Relaxed surfaces of Rh5Mn2Fe2Hg3 (I-4m2)

Miller indices refer to the conventional cell with roughly a = 3.0 Å, c = 42.4 Å. A slab's termination, or an adsorbate's site, needn't be the most stable one. Unless it was free, the lattice is the bulk crystal's, which may come from another functional.

A (001) slab (4 Fe, 6 Hg, 4 Mn and 10 Rh atoms), relaxed in r2SCAN with the first 19 atoms held:
24
Lattice="3.0162 0 0 0 3.0162 0 0 0 54.013" pbc="T T F"
Rh 0 0 11.987
Mn 1.508 1.508 13.547
Rh 0 0 15.054
Mn 1.508 1.508 16.561
Rh 0 0 18.121
Fe 1.508 1.508 19.598
Rh 0 0 21
Hg 1.508 1.508 22.938
Hg 0 1.508 25.65
Hg 0 0 28.363
Rh 1.508 1.508 30.301
Fe 0 0 31.703
Rh 1.508 1.508 33.18
Mn 0 0 34.739
Rh 1.508 1.508 36.247
Mn 0 0 37.754
Rh 1.508 1.508 39.313
Fe 0 0 40.79
Rh 1.508 1.508 42.193
Hg 1.508 1.508 7.214
Rh 0 0 9.112
Fe 1.508 1.508 10.52
Hg 0 0 44.115
Hg 1.508 0 46.965

A (113) slab (20 Fe, 30 Hg, 20 Mn and 50 Rh atoms), relaxed in r2SCAN with the first 49 atoms held:
120
Lattice="4.2655 0 0 2.1328 42.8653 0 0 0 26.1836" pbc="T T F"
Hg 3.199 10 10.983
Fe 2.133 3.856 11.134
Rh 4.266 17.604 11.052
Rh 4.266 5.243 11.343
Mn 2.133 19.146 11.285
Hg 2.133 34.114 11.388
Rh 4.266 20.637 11.51
Hg 2.133 7.159 11.633
Mn 2.133 22.127 11.735
Rh 4.266 36.031 11.677
Fe 2.133 37.418 11.886
Rh 4.266 23.669 11.968
Hg 3.199 31.274 12.037
Rh 4.266 38.878 12.107
Fe 2.133 25.129 12.188
Mn 2.133 40.42 12.34
Hg 4.266 12.523 12.442
Rh 4.266 26.516 12.398
Rh 4.266 41.91 12.565
Rh 2.133 14.439 12.731
Hg 2.133 28.433 12.687
Mn 4.266 0.535 12.79
Fe 4.266 15.826 12.941
Rh 2.133 2.077 13.022
Hg 1.066 9.682 13.092
Fe 4.266 3.537 13.243
Rh 2.133 17.286 13.161
Mn 4.266 18.828 13.394
Rh 2.133 4.924 13.452
Hg 4.266 33.796 13.497
Rh 2.133 20.318 13.619
Hg 4.266 6.841 13.741
Mn 4.266 21.809 13.844
Rh 2.133 35.713 13.786
Fe 4.266 37.099 13.995
Rh 2.133 23.351 14.077
Hg 5.332 30.955 14.146
Rh 2.133 38.56 14.216
Fe 4.266 24.811 14.297
Mn 4.266 40.102 14.448
Rh 2.133 26.198 14.507
Hg 2.133 12.204 14.551
Rh 2.133 41.592 14.673
Rh 4.266 14.121 14.84
Hg 4.266 28.114 14.796
Mn 2.133 0.217 14.898
Fe 2.133 15.508 15.05
Rh 4.266 1.759 15.131
Hg 3.199 9.363 15.201
Hg 2.143 35.214 6.742
Rh 4.274 36.682 7.624
Fe 2.141 38.049 7.783
Hg 4.278 13.519 7.862
Rh 4.273 39.487 7.988
Mn 2.138 41.018 8.057
Rh 4.27 42.545 8.371
Mn 4.27 1.231 8.519
Hg 0.925 10.167 8.673
Rh 2.152 15.082 8.664
Fe 4.276 16.446 8.823
Rh 2.138 2.726 8.887
Hg 4.281 7.283 9.015
Rh 2.138 17.892 9.037
Fe 4.272 4.169 9.091
Mn 4.271 19.428 9.119
Hg 4.289 34.344 9.134
Rh 2.145 5.533 9.351
Rh 2.137 20.949 9.445
Hg 4.631 31.437 9.379
Mn 4.271 22.497 9.583
Rh 2.144 36.31 9.629
Fe 4.273 37.743 9.821
Rh 2.139 23.994 9.947
Hg 4.297 28.544 10.022
Rh 2.137 39.199 10.015
Fe 4.275 25.44 10.142
Hg 2.119 12.758 10.193
Mn 4.269 40.754 10.222
Rh 2.15 26.804 10.406
Rh 2.135 42.235 10.43
Mn 2.134 0.852 10.664
Rh 4.268 14.722 10.679
Rh 4.267 2.394 10.916
Fe 2.133 16.148 10.867
Fe 2.134 3.216 15.316
Rh 4.267 16.969 15.267
Rh 4.269 4.641 15.505
Mn 2.135 18.51 15.52
Rh 4.268 19.993 15.754
Rh 4.281 35.44 15.781
Hg 2.119 6.605 15.989
Mn 2.136 21.473 15.962
Fe 2.14 36.795 16.042
Hg 2.156 33.706 16.126
Rh 4.271 23.027 16.17
Rh 4.27 38.243 16.239
Fe 2.139 24.48 16.364
Rh 4.277 25.907 16.559
Mn 2.137 39.736 16.6
Hg 2.597 30.895 16.732
Rh 4.269 41.283 16.74
Rh 2.146 13.83 16.832
Hg 2.154 27.853 17.003
Rh 2.138 1.473 17.146
Fe 4.272 15.194 17.093
Mn 2.137 42.802 17.066
Hg 4.282 12.082 17.17
Rh 2.138 16.637 17.297
Fe 4.276 2.918 17.36
Rh 2.153 4.282 17.52
Hg 0.917 9.191 17.514
Mn 4.271 18.13 17.665
Rh 2.139 19.682 17.813
Mn 4.274 21.207 18.128
Rh 2.143 22.737 18.195
Hg 4.279 5.847 18.319
Fe 4.281 24.178 18.409
Rh 2.153 25.535 18.566
Hg 4.575 29.919 18.801
Hg 4.279 26.992 19.492

A (110) slab (20 Fe, 30 Hg, 20 Mn and 50 Rh atoms, net moment 0.1 μB), relaxed in r2SCAN with the first 26 atoms held:
120
Lattice="4.2655 0 0 0 42.3851 0 0 0 25.0038" pbc="T T F"
Hg 1.066 10.596 11.436
Hg 3.199 31.789 11.436
Rh 2.133 0 12.502
Mn 0 1.507 12.502
Rh 2.133 3.067 12.502
Fe 0 4.543 12.502
Rh 2.133 5.946 12.502
Hg 0 7.884 12.502
Hg 2.133 13.308 12.502
Rh 0 15.247 12.502
Fe 2.133 16.649 12.502
Rh 0 18.126 12.502
Mn 2.133 19.685 12.502
Rh 0 21.193 12.502
Mn 2.133 22.7 12.502
Rh 0 24.259 12.502
Fe 2.133 25.736 12.502
Rh 0 27.139 12.502
Hg 2.133 29.077 12.502
Hg 0 34.501 12.502
Rh 2.133 36.439 12.502
Fe 0 37.842 12.502
Rh 2.133 39.318 12.502
Mn 0 40.878 12.502
Hg 3.199 10.596 13.568
Hg 1.066 31.789 13.568
Hg 1.021 10.258 7.089
Hg 0.011 7.49 7.638
Hg 2.109 13.589 7.77
Hg 2.108 28.836 7.891
Hg 0.024 34.736 7.898
Mn 0.009 1.556 8.177
Mn 2.126 19.637 8.176
Mn 2.12 22.76 8.176
Mn 0.013 40.818 8.177
Rh 2.142 3.085 8.334
Fe 0.011 4.546 8.339
Fe 2.127 16.646 8.337
Rh 4.258 18.106 8.331
Rh 4.257 21.198 8.26
Rh 4.25 24.294 8.332
Fe 2.109 25.755 8.344
Fe 0.024 37.823 8.345
Rh 2.148 39.285 8.333
Rh 2.143 42.38 8.26
Rh 2.15 5.909 8.382
Rh 4.259 15.277 8.368
Rh 4.229 27.133 8.4
Rh 2.17 36.445 8.396
Hg 1.047 31.796 8.714
Hg 3.127 10.742 9.182
Hg 2.161 7.965 10.237
Rh 0.006 -0.003 10.341
Hg 4.264 13.267 10.283
Rh 2.128 21.196 10.341
Hg 4.264 29.194 10.287
Hg 2.134 34.385 10.289
Mn 2.138 1.495 10.355
Rh 0.005 3.063 10.38
Fe 2.14 4.532 10.407
Rh 0.009 5.972 10.422
Rh 2.127 15.229 10.422
Fe 4.261 16.662 10.4
Rh 2.13 18.132 10.379
Mn 4.262 19.698 10.354
Mn 4.259 22.694 10.353
Rh 2.125 24.261 10.38
Fe 4.257 25.729 10.406
Rh 2.119 27.168 10.433
Rh 0.014 36.41 10.432
Fe 2.142 37.847 10.406
Rh 0.008 39.317 10.38
Mn 2.14 40.884 10.353
Rh 0.008 3.069 14.624
Fe 2.142 4.538 14.598
Rh 0.014 5.975 14.571
Rh 2.119 15.217 14.571
Fe 4.257 16.656 14.598
Rh 2.125 18.124 14.624
Rh 2.13 24.254 14.625
Fe 4.261 25.723 14.604
Rh 2.127 27.156 14.582
Rh 0.009 36.414 14.582
Fe 2.14 37.853 14.596
Rh 0.005 39.322 14.623
Mn 2.138 40.89 14.649
Rh 0.006 0.003 14.663
Mn 2.14 1.501 14.651
Hg 2.134 8 14.715
Hg 4.264 13.192 14.717
Mn 4.259 19.691 14.651
Rh 2.128 21.189 14.663
Mn 4.262 22.687 14.65
Hg 4.264 29.119 14.721
Hg 2.161 34.42 14.767
Hg 3.127 31.643 15.822
Hg 1.047 10.589 16.29
Rh 2.17 5.94 16.608
Rh 4.229 15.252 16.604
Rh 4.259 27.108 16.636
Rh 2.15 36.477 16.622
Rh 2.143 0.005 16.744
Rh 2.148 3.101 16.671
Fe 0.024 4.563 16.658
Fe 2.109 16.63 16.659
Rh 4.25 18.092 16.672
Rh 4.257 21.187 16.744
Rh 4.258 24.279 16.673
Fe 2.127 25.739 16.666
Fe 0.011 37.839 16.665
Rh 2.142 39.3 16.67
Mn 0.013 1.567 16.827
Mn 2.12 19.626 16.828
Mn 2.126 22.748 16.828
Mn 0.009 40.829 16.827
Hg 0.024 7.649 17.106
Hg 2.108 13.549 17.113
Hg 2.109 28.796 17.234
Hg 0.011 34.895 17.366
Hg 1.021 32.127 17.915

A (103) slab (16 Fe, 24 Hg, 16 Mn and 40 Rh atoms), relaxed in r2SCAN with the first 38 atoms held:
96
Lattice="3.0162 0 0 0 43.3402 0 0 0 26.854" pbc="T T F"
Hg 0 13.015 11.19
Hg 1.508 34.685 11.19
Rh 1.508 21.04 11.361
Rh 0 42.711 11.361
Hg 1.508 7.396 11.532
Hg 0 29.066 11.532
Fe 0 16.282 11.887
Fe 1.508 37.952 11.887
Rh 0 2.369 12.001
Rh 1.508 24.04 12.001
Mn 0 19.252 12.521
Mn 1.508 40.922 12.521
Rh 0 5.185 12.603
Rh 1.508 26.855 12.603
Rh 1.508 14.596 13.069
Rh 0 36.266 13.069
Mn 1.508 0.529 13.151
Mn 0 22.2 13.151
Hg 1.508 9.733 13.573
Hg 0 31.403 13.573
Rh 1.508 17.412 13.671
Rh 0 39.082 13.671
Fe 1.508 3.499 13.785
Fe 0 25.169 13.785
Hg 0 12.385 14.14
Hg 1.508 34.056 14.14
Rh 1.508 20.411 14.311
Rh 0 42.081 14.311
Hg 1.508 6.766 14.482
Hg 0 28.436 14.482
Fe 0 15.653 14.837
Fe 1.508 37.323 14.837
Rh 0 1.74 14.951
Rh 1.508 23.41 14.951
Mn 0 18.622 15.471
Mn 1.508 40.292 15.471
Rh 0 4.556 15.552
Rh 1.508 26.226 15.552
Rh 1.508 15.91 7.446
Rh 0 37.58 7.446
Hg 1.508 10.764 7.671
Hg 0 32.434 7.671
Rh 1.508 18.724 7.943
Rh 0 40.394 7.943
Hg 0 13.638 8.095
Hg 1.508 35.308 8.095
Hg 1.508 7.575 8.249
Hg 0 29.245 8.249
Rh 1.508 21.665 8.517
Rh 0 43.335 8.517
Fe 0 16.995 8.996
Fe 1.508 38.665 8.996
Rh 0 2.92 9.166
Rh 1.508 24.59 9.166
Mn 0 19.914 9.571
Mn 1.508 41.584 9.571
Rh 0 5.763 9.792
Rh 1.508 27.433 9.792
Rh 1.508 15.215 10.145
Rh 0 36.885 10.145
Mn 1.508 1.163 10.19
Mn 0 22.833 10.19
Hg 1.508 10.288 10.637
Hg 0 31.958 10.637
Fe 1.508 4.092 10.808
Rh 1.508 18.07 10.771
Fe 0 25.762 10.808
Rh 0 39.74 10.771
Rh 1.508 13.944 16.089
Mn 0 21.542 16.101
Rh 0 35.614 16.089
Mn 1.508 43.212 16.101
Fe 1.508 2.86 16.677
Rh 1.508 16.757 16.673
Fe 0 24.53 16.677
Rh 0 38.427 16.673
Hg 1.508 9.021 16.77
Hg 0 30.691 16.77
Hg 0 11.791 17.18
Hg 1.508 33.461 17.18
Rh 1.508 19.753 17.335
Rh 0 41.423 17.335
Hg 1.508 6.129 17.618
Hg 0 27.799 17.618
Fe 0 15.052 17.671
Fe 1.508 36.723 17.671
Rh 0 1.097 17.932
Rh 1.508 22.767 17.932
Rh 0 3.888 18.437
Rh 1.508 25.558 18.437
Mn 0 17.989 18.458
Mn 1.508 39.659 18.458
Mn 0 20.94 19.068
Mn 1.508 42.61 19.068
Fe 1.508 2.303 19.524
Fe 0 23.973 19.524

A (112) slab (20 Fe, 30 Hg, 20 Mn and 50 Rh atoms), relaxed in r2SCAN with the first 40 atoms held:
120
Lattice="4.2655 0 0 0 42.5992 0 0 0 24.4071" pbc="T T F"
Rh 0 3.051 10.389
Rh 0 24.351 10.389
Fe 2.133 4.521 10.536
Fe 2.133 25.82 10.536
Rh 0 5.916 10.677
Rh 0 27.216 10.677
Hg 2.133 7.845 10.871
Hg 2.133 29.144 10.871
Hg 0 13.242 11.414
Hg 0 34.541 11.414
Rh 2.133 15.17 11.608
Rh 2.133 36.47 11.608
Fe 0 16.566 11.749
Fe 0 37.865 11.749
Rh 2.133 18.035 11.896
Rh 2.133 39.334 11.896
Mn 0 19.586 12.053
Mn 0 40.886 12.053
Hg 1.066 10.436 12.204
Rh 2.133 21.086 12.204
Hg 1.066 31.736 12.204
Rh 2.133 42.386 12.204
Mn 0 1.286 12.354
Mn 0 22.586 12.354
Rh 2.133 2.838 12.511
Rh 2.133 24.137 12.511
Fe 0 4.307 12.658
Fe 0 25.607 12.658
Rh 2.133 5.703 12.799
Rh 2.133 27.002 12.799
Hg 0 7.631 12.993
Hg 0 28.931 12.993
Hg 2.133 13.028 13.536
Hg 2.133 34.328 13.536
Rh 0 14.956 13.73
Rh 0 36.256 13.73
Fe 2.133 16.352 13.871
Fe 2.133 37.652 13.871
Rh 0 17.821 14.019
Rh 0 39.121 14.019
Hg 0.021 13.907 6.891
Hg 0.021 35.207 6.891
Hg 0.349 10.841 7.254
Hg 0.349 32.14 7.254
Rh 2.157 15.582 7.53
Rh 2.157 36.882 7.53
Fe 0.016 16.953 7.608
Fe 0.016 38.253 7.608
Rh 2.144 18.414 7.743
Mn 0.009 19.957 7.745
Rh 2.144 39.713 7.743
Mn 0.009 41.257 7.745
Rh 2.139 0.204 7.981
Rh 2.139 21.504 7.981
Mn 0.004 1.764 8.055
Mn 0.004 23.064 8.055
Hg 0.014 7.822 8.167
Hg 0.014 29.121 8.167
Rh 2.136 3.28 8.348
Rh 2.136 24.58 8.348
Fe 0.002 4.727 8.481
Fe 0.002 26.026 8.481
Rh 2.135 6.11 8.667
Rh 2.135 27.409 8.667
Hg 2.141 13.368 9.228
Hg 2.141 34.667 9.228
Rh 0.014 15.343 9.55
Rh 0.014 36.643 9.55
Hg 2.613 10.485 9.572
Hg 2.613 31.784 9.572
Fe 2.142 16.783 9.663
Fe 2.142 38.083 9.663
Rh 0.006 18.242 9.784
Rh 0.006 39.541 9.784
Mn 2.137 19.807 9.915
Mn 2.137 41.107 9.915
Rh 0.003 -0.001 10.053
Rh 0.003 21.299 10.053
Mn 2.134 1.493 10.213
Mn 2.134 22.792 10.213
Mn 2.134 19.38 14.194
Mn 2.134 40.679 14.194
Rh 0.003 20.873 14.354
Rh 0.003 42.173 14.354
Mn 2.137 1.065 14.492
Mn 2.137 22.365 14.492
Rh 0.006 2.631 14.623
Rh 0.006 23.93 14.623
Fe 2.142 4.089 14.744
Fe 2.142 25.389 14.744
Hg 2.613 10.388 14.835
Hg 2.613 31.687 14.835
Rh 0.014 5.529 14.857
Rh 0.014 26.829 14.857
Hg 2.141 7.505 15.179
Hg 2.141 28.805 15.179
Rh 2.135 14.763 15.741
Rh 2.135 36.062 15.741
Fe 0.002 16.146 15.926
Fe 0.002 37.445 15.926
Rh 2.136 17.593 16.059
Rh 2.136 38.892 16.059
Hg 0.014 13.051 16.241
Hg 0.014 34.35 16.241
Mn 0.004 19.108 16.352
Rh 2.139 20.669 16.426
Mn 0.004 40.408 16.352
Rh 2.139 41.968 16.426
Mn 0.009 0.915 16.662
Rh 2.144 2.459 16.664
Mn 0.009 22.215 16.662
Rh 2.144 23.759 16.664
Fe 0.016 3.919 16.799
Fe 0.016 25.219 16.799
Rh 2.157 5.29 16.877
Rh 2.157 26.59 16.877
Hg 0.349 10.032 17.153
Hg 0.349 31.331 17.153
Hg 0.021 6.965 17.516
Hg 0.021 28.265 17.516

A (115) slab (20 Fe, 30 Hg, 20 Mn and 50 Rh atoms), relaxed in r2SCAN with the first 55 atoms held:
120
Lattice="4.2655 0 0 2.1328 43.706 0 0 0 27.4947" pbc="T T F"
Rh 2.133 17.578 11.448
Mn 2.133 0.421 11.53
Rh 4.266 26.839 11.579
Hg 3.199 31.609 11.679
Mn 4.266 19.09 11.828
Rh 4.266 36.379 11.78
Rh 4.266 1.933 11.91
Hg 2.133 28.718 12.051
Fe 2.133 37.739 12.122
Rh 2.133 20.552 12.196
Fe 2.133 3.365 12.271
Hg 2.133 12.386 12.341
Rh 4.266 39.171 12.482
Rh 4.266 4.726 12.613
Mn 4.266 22.014 12.564
Hg 3.199 9.495 12.713
Rh 4.266 14.265 12.814
Rh 2.133 23.526 12.944
Mn 2.133 40.683 12.863
Hg 2.133 6.605 13.086
Fe 2.133 15.626 13.156
Rh 4.266 42.145 13.23
Fe 4.266 24.958 13.305
Hg 4.266 33.979 13.375
Rh 4.266 17.058 13.516
Rh 2.133 26.318 13.647
Mn 2.133 43.607 13.598
Hg 5.332 31.088 13.747
Rh 2.133 35.858 13.848
Mn 2.133 18.57 13.897
Rh 2.133 1.413 13.979
Hg 4.266 28.198 14.12
Fe 4.266 37.218 14.19
Fe 4.266 2.845 14.339
Rh 4.266 20.032 14.264
Hg 4.266 11.865 14.409
Mn 2.133 21.493 14.632
Rh 2.133 38.65 14.55
Rh 2.133 4.205 14.681
Hg 1.066 8.975 14.781
Rh 2.133 13.745 14.882
Mn 4.266 40.163 14.931
Rh 4.266 23.006 15.013
Hg 4.266 6.085 15.154
Fe 4.266 15.105 15.224
Rh 2.133 41.625 15.299
Fe 2.133 24.438 15.373
Hg 2.133 33.458 15.443
Rh 2.133 16.537 15.584
Rh 4.266 25.798 15.715
Mn 4.266 43.086 15.666
Hg 3.199 30.568 15.816
Rh 4.266 35.338 15.916
Rh 4.266 0.893 16.047
Mn 4.266 18.05 15.965
Hg 2.129 36.153 6.709
Hg 2.143 13.948 7.779
Rh 4.265 37.494 7.77
Fe 2.131 38.818 8.087
Hg 2.451 10.968 8.17
Rh 4.266 40.216 8.447
Mn 2.133 41.718 8.659
Rh 4.282 15.316 8.832
Hg 4.245 35.059 9.039
Fe 2.145 16.65 9.115
Rh 4.267 43.194 9.129
Mn 4.268 1.011 9.417
Hg 5.107 32.251 9.423
Rh 4.273 18.068 9.474
Mn 2.137 19.588 9.699
Rh 2.13 36.892 9.748
Rh 2.136 2.452 9.928
Hg 4.739 9.811 10.15
Fe 4.264 38.281 10.091
Hg 4.285 12.859 10.169
Rh 4.267 21.068 10.171
Fe 4.273 3.871 10.264
Rh 2.133 39.709 10.432
Hg 4.287 6.954 10.479
Mn 2.132 22.597 10.463
Rh 2.148 5.194 10.655
Rh 2.141 14.752 10.797
Mn 4.267 41.229 10.795
Rh 4.264 24.059 10.965
Fe 4.268 16.151 11.127
Rh 2.133 42.68 11.142
Fe 2.133 25.485 11.299
Hg 2.144 34.517 11.253
Hg 2.144 27.659 16.242
Fe 2.133 36.692 16.196
Fe 2.137 2.324 16.367
Rh 2.134 19.495 16.353
Rh 4.265 38.117 16.53
Rh 4.275 3.729 16.694
Mn 4.267 20.947 16.7
Rh 4.282 13.263 16.835
Hg 2.163 11.493 17.045
Mn 2.133 39.581 17.032
Rh 2.133 22.467 17.062
Fe 2.141 14.593 17.231
Rh 4.266 41.109 17.323
Hg 2.154 5.635 17.375
Hg 2.511 8.552 17.403
Fe 4.264 23.896 17.403
Rh 4.271 16.012 17.564
Rh 2.13 25.284 17.747
Mn 2.135 42.59 17.796
Rh 2.137 0.406 18.022
Mn 2.137 17.455 18.079
Hg 5.111 29.924 18.069
Fe 4.271 1.82 18.371
Rh 4.268 18.979 18.365
Hg 4.244 27.118 18.457
Rh 2.139 3.164 18.658
Mn 2.134 20.457 18.834
Rh 4.266 21.96 19.048
Fe 2.131 23.357 19.407
Hg 4.273 4.542 19.673
Rh 4.265 24.681 19.725
Hg 2.129 26.019 20.789

A (111) slab (20 Fe, 30 Hg, 20 Mn and 50 Rh atoms), relaxed in r2SCAN with the first 46 atoms held:
120
Lattice="4.2655 0 0 2.1328 42.4388 0 0 0 24.854" pbc="T T F"
Hg 4.266 13.077 10.501
Rh 2.133 15.013 10.599
Fe 4.266 16.414 10.669
Rh 2.133 17.889 10.744
Mn 4.266 19.446 10.822
Rh 2.133 20.951 10.898
Mn 4.266 22.457 10.973
Rh 2.133 24.014 11.052
Fe 4.266 25.489 11.126
Rh 2.133 26.89 11.196
Hg 4.266 28.826 11.294
Hg 1.066 10.315 11.43
Hg 2.133 34.243 11.566
Rh 4.266 36.179 11.664
Fe 2.133 37.58 11.734
Rh 4.266 39.054 11.809
Mn 2.133 40.612 11.887
Mn 4.266 1.184 12.038
Rh 4.266 42.117 11.963
Rh 2.133 2.741 12.117
Fe 4.266 4.216 12.191
Rh 2.133 5.617 12.261
Hg 4.266 7.553 12.359
Hg 3.199 31.481 12.495
Hg 2.133 12.97 12.631
Rh 4.266 14.906 12.729
Fe 2.133 16.307 12.799
Rh 4.266 17.781 12.874
Mn 2.133 19.339 12.952
Rh 4.266 20.844 13.028
Mn 2.133 22.35 13.103
Rh 4.266 23.907 13.182
Fe 2.133 25.382 13.256
Rh 4.266 26.783 13.327
Hg 2.133 28.718 13.424
Hg 3.199 10.208 13.56
Hg 4.266 34.136 13.697
Rh 2.133 36.072 13.794
Fe 4.266 37.472 13.864
Rh 2.133 38.947 13.939
Mn 4.266 40.505 14.017
Rh 2.133 42.01 14.093
Mn 2.133 1.077 14.168
Rh 4.266 2.634 14.247
Fe 2.133 4.109 14.321
Rh 4.266 5.51 14.392
Hg 2.155 34.68 7.016
Hg 1.03 10.171 7.116
Hg 4.273 7.403 7.489
Hg 2.475 31.637 7.531
Rh 4.291 36.385 7.569
Fe 2.15 37.759 7.578
Rh 4.278 39.224 7.641
Mn 2.144 40.766 7.566
Mn 4.273 1.449 7.723
Rh 4.274 42.323 7.727
Rh 2.14 2.969 7.957
Fe 4.276 4.428 8.034
Hg 2.112 13.456 7.953
Rh 2.148 5.787 8.152
Rh 4.266 15.135 8.58
Fe 2.133 16.525 8.606
Mn 2.132 19.514 8.639
Hg 2.146 28.664 8.586
Rh 4.263 17.979 8.698
Rh 4.266 21.057 8.81
Mn 2.133 22.611 8.796
Rh 4.266 24.137 9.008
Fe 2.133 25.591 9.062
Hg 3.136 10.637 9.206
Rh 4.266 26.982 9.179
Hg 4.274 34.258 9.376
Rh 2.147 36.248 9.599
Fe 4.275 37.691 9.639
Rh 2.14 39.155 9.689
Mn 4.271 40.724 9.74
Rh 2.138 42.221 9.805
Mn 2.137 1.279 9.894
Hg 4.737 31.393 9.861
Rh 4.27 2.845 9.999
Fe 2.139 4.31 10.101
Hg 2.165 7.758 10.099
Rh 4.274 5.749 10.186
Hg 2.129 7.524 14.582
Hg 4.264 12.741 14.841
Rh 2.12 14.773 14.793
Fe 4.258 16.211 14.893
Rh 2.127 17.674 14.992
Mn 4.262 19.24 15.099
Hg 4.735 31.568 15.135
Rh 2.132 20.737 15.186
Mn 4.267 22.235 15.25
Rh 2.137 23.806 15.302
Fe 4.273 25.269 15.351
Rh 2.145 26.712 15.391
Hg 4.273 28.702 15.613
Rh 4.266 35.98 15.812
Fe 2.134 37.37 15.928
Rh 4.267 38.824 15.982
Hg 1.073 10.05 16.248
Mn 2.135 40.35 16.194
Rh 4.269 41.903 16.18
Rh 2.14 2.54 16.292
Mn 4.271 1.007 16.352
Fe 4.281 3.993 16.382
Rh 2.161 5.383 16.411
Hg 2.145 34.294 16.398
Rh 4.232 14.707 16.824
Hg 4.283 7.076 16.969
Fe 2.112 16.081 16.951
Rh 4.254 17.541 17.036
Hg 2.11 12.979 17.245
Mn 2.125 19.068 17.268
Rh 4.264 20.633 17.264
Rh 4.273 23.736 17.349
Mn 2.137 22.192 17.424
Fe 2.146 25.201 17.411
Rh 4.288 26.575 17.42
Hg 2.477 31.322 17.464
Hg 2.152 28.279 17.975

A (114) slab (20 Fe, 30 Hg, 20 Mn and 50 Rh atoms), relaxed in r2SCAN with the first 62 atoms held:
120
Lattice="4.2655 0 0 0 43.2352 0 0 0 27.9055" pbc="T T F"
Rh 0 2.165 11.422
Rh 2.133 23.782 11.422
Fe 2.133 3.612 11.713
Rh 0 14.526 11.734
Fe 0 25.23 11.713
Rh 2.133 36.144 11.734
Hg 3.199 9.757 11.862
Hg 1.066 31.374 11.862
Rh 0 4.987 11.99
Fe 2.133 15.901 12.011
Rh 2.133 26.605 11.99
Fe 0 37.519 12.011
Rh 0 17.349 12.302
Rh 2.133 38.966 12.302
Hg 2.133 6.887 12.372
Hg 0 28.505 12.372
Mn 2.133 18.877 12.61
Mn 0 40.495 12.61
Rh 0 20.355 12.907
Rh 2.133 41.973 12.907
Mn 0 0.215 13.205
Mn 2.133 21.833 13.205
Hg 0 12.205 13.442
Hg 2.133 33.823 13.442
Rh 2.133 1.744 13.512
Rh 0 23.362 13.512
Fe 0 3.192 13.804
Rh 2.133 14.105 13.825
Fe 2.133 24.809 13.804
Rh 0 35.723 13.825
Hg 1.066 9.336 13.953
Hg 3.199 30.953 13.953
Rh 2.133 4.567 14.081
Fe 0 15.48 14.102
Rh 0 26.184 14.081
Fe 2.133 37.098 14.102
Rh 2.133 16.928 14.393
Rh 0 38.545 14.393
Hg 0 6.467 14.463
Hg 2.133 28.084 14.463
Mn 0 18.457 14.701
Mn 2.133 40.074 14.701
Rh 2.133 19.934 14.998
Rh 0 41.552 14.998
Mn 0 21.412 15.296
Mn 2.133 43.029 15.296
Hg 2.133 11.784 15.533
Hg 0 33.402 15.533
Rh 0 1.323 15.603
Rh 2.133 22.941 15.603
Fe 2.133 2.771 15.895
Rh 0 13.684 15.916
Fe 0 24.388 15.895
Rh 2.133 35.302 15.916
Hg 3.199 8.915 16.044
Hg 1.066 30.533 16.044
Rh 0 4.146 16.171
Fe 2.133 15.059 16.193
Rh 2.133 25.763 16.171
Fe 0 36.677 16.193
Rh 0 16.507 16.484
Rh 2.133 38.125 16.484
Hg 4.262 35.688 6.667
Rh 2.132 37.067 7.676
Fe 4.264 38.406 7.93
Rh 2.132 39.818 8.222
Mn 0 41.329 8.363
Rh 2.134 42.827 8.755
Hg 0.014 13.417 8.907
Mn 0.003 1.13 8.971
Hg 2.111 34.695 9.058
Rh 2.137 2.601 9.413
Hg 0.908 10.071 9.561
Hg 2.978 31.911 9.583
Fe 0.005 4.031 9.687
Rh 4.262 36.561 9.68
Hg 0.016 7.148 9.769
Rh 2.153 14.964 9.752
Rh 2.145 5.381 10.017
Fe 0.011 16.33 9.989
Fe 2.131 37.963 9.957
Rh 0 39.407 10.23
Rh 2.138 17.749 10.295
Mn 0.004 19.271 10.461
Mn 2.134 40.944 10.518
Rh 0 42.411 10.794
Rh 2.134 20.77 10.852
Mn 2.133 0.643 11.1
Mn 0 22.301 11.073
Hg 2.119 12.579 11.212
Hg 0.012 34.261 11.299
Hg 0.012 27.646 16.606
Hg 2.119 6.093 16.693
Mn 2.133 18.029 16.806
Mn 0 39.605 16.832
Rh 0 19.496 17.112
Rh 2.134 41.137 17.053
Mn 2.134 20.963 17.387
Mn 0.004 42.636 17.445
Rh 2.138 0.922 17.611
Rh 0 22.5 17.675
Fe 0.011 2.342 17.916
Rh 2.144 13.291 17.889
Fe 2.131 23.943 17.949
Hg 0.017 11.522 18.135
Rh 2.153 3.708 18.154
Fe 0.005 14.641 18.219
Rh 4.262 25.346 18.225
Hg 0.907 8.599 18.345
Hg 2.978 29.996 18.323
Rh 2.137 16.071 18.492
Hg 2.111 27.212 18.848
Mn 0.003 17.542 18.935
Hg 0.014 5.256 18.998
Rh 2.134 19.08 19.151
Mn 0 20.578 19.543
Rh 2.132 22.089 19.683
Fe 4.264 23.501 19.975
Rh 2.132 24.839 20.23
Hg 4.262 26.221 21.237
